Relaxed structures from a DFT study of the aqueous cleavage of the B-N bond of B(OH)2-NHB(NH2)2 (a cluster model of boron nitride) by HF; 3 further explicit waters

They can include metastable forms and fragments. Learned potentials proposed many of the starting structures.

The reactants' complex (2 B, 1 F, 14 H, 3 N and 5 O atoms, singlet), relaxed in B3LYP-D4 in a continuum of water:
25
pbc="F F F"
N -0.712 0.441 -1.05
B -0.737 -1.084 -1.064
N -1.207 -1.702 -2.229
N -0.329 -1.803 0.097
B 0.231 -1.462 1.384
O 0.123 -2.441 2.358
O 0.846 -0.292 1.717
F 1.637 1.328 -0.142
O -2.003 1.76 1.112
O 0.333 3.217 1.162
O 2.85 -0.69 -1.406
H -1.31 0.833 -0.283
H -1.034 0.849 -1.933
H -1.529 -1.187 -3.043
H -1.26 -2.711 -2.333
H -0.541 -2.799 0.033
H 0.567 -2.186 3.181
H 1.136 0.321 0.991
H 0.248 0.824 -0.847
H -2.017 1.213 1.912
H -1.204 2.336 1.21
H 0.288 4.024 0.627
H 0.887 2.584 0.636
H 2.436 0.075 -0.939
H 2.302 -1.448 -1.149

The products' complex (2 B, 1 F, 14 H, 3 N and 5 O atoms, singlet), relaxed in B3LYP-D4 in a continuum of water:
25
pbc="F F F"
N -2.572 0.92 0.593
B -1.857 -0.275 0.343
N -0.682 -0.587 1.27
N -2.102 -1.161 -0.713
B 2.154 0.643 -0.385
O 1.195 0.653 -1.485
O 1.491 1.086 0.848
F 3.25 1.556 -0.682
O 2.697 -0.705 -0.208
O 0.906 -2.703 0.212
O -0.767 2.575 -1.262
H -3.445 1.122 0.114
H -2.467 1.434 1.463
H -0.957 -0.584 2.259
H -0.232 -1.5 1.052
H -1.533 -1.982 -0.892
H 0.094 0.125 1.161
H 1.175 1.997 0.76
H 1.321 -3.363 0.787
H 1.619 0.464 -2.333
H 3.389 -0.718 0.468
H -2.85 -1.021 -1.385
H 1.609 -2.017 0.054
H -0.051 1.908 -1.392
H -1.383 2.133 -0.647

An intermediate (2 B, 1 F, 14 H, 3 N and 5 O atoms, singlet), relaxed in B3LYP-D4 in a continuum of water:
25
pbc="F F F"
N 1.686 1.733 -0.504
B 1.412 0.371 -0.301
N 1.346 -0.594 -1.339
N 1.125 -0.095 1.119
B -0.449 -0.185 1.6
O -1.05 1.125 1.505
O -1.15 -1.173 0.841
F -0.347 -0.627 2.955
O -1.971 2.209 -0.82
O 0.492 -3.287 0.163
O -1.592 -0.351 -1.821
H 1.856 2.128 -1.423
H 1.686 2.417 0.245
H 1.291 -1.589 -1.128
H 1.705 -0.391 -2.267
H 1.605 0.516 1.788
H -1.66 1.864 0.054
H -0.163 -2.593 0.421
H 1.526 -1.028 1.268
H -2.903 2.439 -0.685
H -1.779 0.591 -1.598
H -0.038 -3.998 -0.226
H -0.598 1.785 2.049
H -1.416 -0.867 -0.053
H -0.613 -0.401 -1.845

An intermediate (2 B, 1 F, 14 H, 3 N and 5 O atoms, singlet), relaxed in B3LYP-D4 in a continuum of water:
25
pbc="F F F"
N -0.714 -1.44 0.668
B -0.492 -0.048 1.287
N -1.664 0.657 1.68
N 0.821 0.418 1.349
B 2.104 -0.198 0.79
O 2.324 0.279 -0.585
O 2.088 -1.667 0.78
F 3.214 0.251 1.623
O -1.515 -1.155 -2.032
O 0.291 0.879 -2.199
O -1.801 2.241 -0.895
H -1.365 -2.022 1.207
H -1.094 -1.369 -0.308
H -2.56 0.187 1.778
H -1.598 1.496 2.25
H 0.936 1.363 1.712
H 3.075 -0.171 -0.998
H 2.186 -2.013 1.679
H 0.203 -1.92 0.61
H -2.394 -0.753 -2.107
H -0.881 -0.414 -2.199
H 1.074 0.652 -1.618
H 0.659 1.185 -3.041
H -1.849 1.732 -0.06
H -1.049 1.83 -1.373
